Relaxed crystal structures

Rb2KAg9Au6 (P6/mmm), relaxed in r2SCAN:
{"group": "P6/mmm", "cell": {"a": 10.155, "c": 4.473}, "sites": [["K", "1a", 0, 0, 0], ["Rb", "2c", "1/3", "2/3", 0], ["Au", "6j", 0.3306, 0, 0], ["Ag", "6m", 0.1647, 0.3294, 0.5], ["Ag", "3g", 0.5, 0, 0.5]]}

Rb2Ag5Au5 (Pmmm), relaxed in r2SCAN:
{"group": "Pmmm", "cell": {"a": 5.911, "b": 10.219, "c": 4.445}, "sites": [["Rb", "1a", 0, 0, 0], ["Rb", "1f", 0.5, 0.5, 0], ["Au", "2m", 0, 0.3325, 0], ["Au", "2o", 0.5, 0.1655, 0], ["Au", "1d", 0.5, 0, 0.5], ["Ag", "1g", 0, 0.5, 0.5], ["Ag", "4z", 0.2503, 0.2499, 0.5]]}

Rb2KAg9Au6 (P6/mmm), relaxed in r2SCAN:
{"group": "P6/mmm", "cell": {"a": 5.853, "c": 13.453}, "sites": [["K", "1a", 0, 0, 0], ["Rb", "2e", 0, 0, 0.3323], ["Au", "2c", "1/3", "2/3", 0], ["Au", "4h", "1/3", "2/3", 0.333], ["Ag", "6i", 0.5, 0, 0.1659], ["Ag", "3g", 0.5, 0, 0.5]]}

Rb2KAg9Au6 (Pnma), relaxed in r2SCAN:
{"group": "Pnma", "cell": {"a": 14.289, "b": 16.686, "c": 7.214}, "sites": [["K", "4c", 0.4076, 0.75, 0.8502], ["Rb", "8d", 0.4166, 0.0845, 0.8636], ["Ag", "4c", 0.2132, 0.75, 0.1529], ["Ag", "8d", 0.2119, 0.0833, 0.156], ["Au", "4c", 0.2225, 0.75, 0.5467], ["Au", "8d", 0.2214, 0.084, 0.5477], ["Au", "4c", 0.018, 0.75, 0.0636], ["Au", "8d", 0.0185, 0.0835, 0.0712], ["Ag", "8d", 0.3562, 0, 0.3401], ["Ag", "8d", 0.3567, 0.1665, 0.3371], ["Ag", "8d", 0.3573, 0.6669, 0.3382]]}

Rb2KAg9Au6 (Cmmm), relaxed in r2SCAN:
{"group": "Cmmm", "cell": {"a": 5.829, "b": 10.097, "c": 13.516}, "sites": [["K", "2a", 0, 0, 0], ["Rb", "4k", 0, 0, 0.329], ["Ag", "4i", 0, 0.3356, 0], ["Au", "8n", 0, 0.333, 0.334], ["Au", "4l", 0, 0.5, 0.167], ["Ag", "8m", 0.25, 0.25, 0.1659], ["Ag", "2c", 0.5, 0, 0.5], ["Ag", "4f", 0.25, 0.25, 0.5]]}
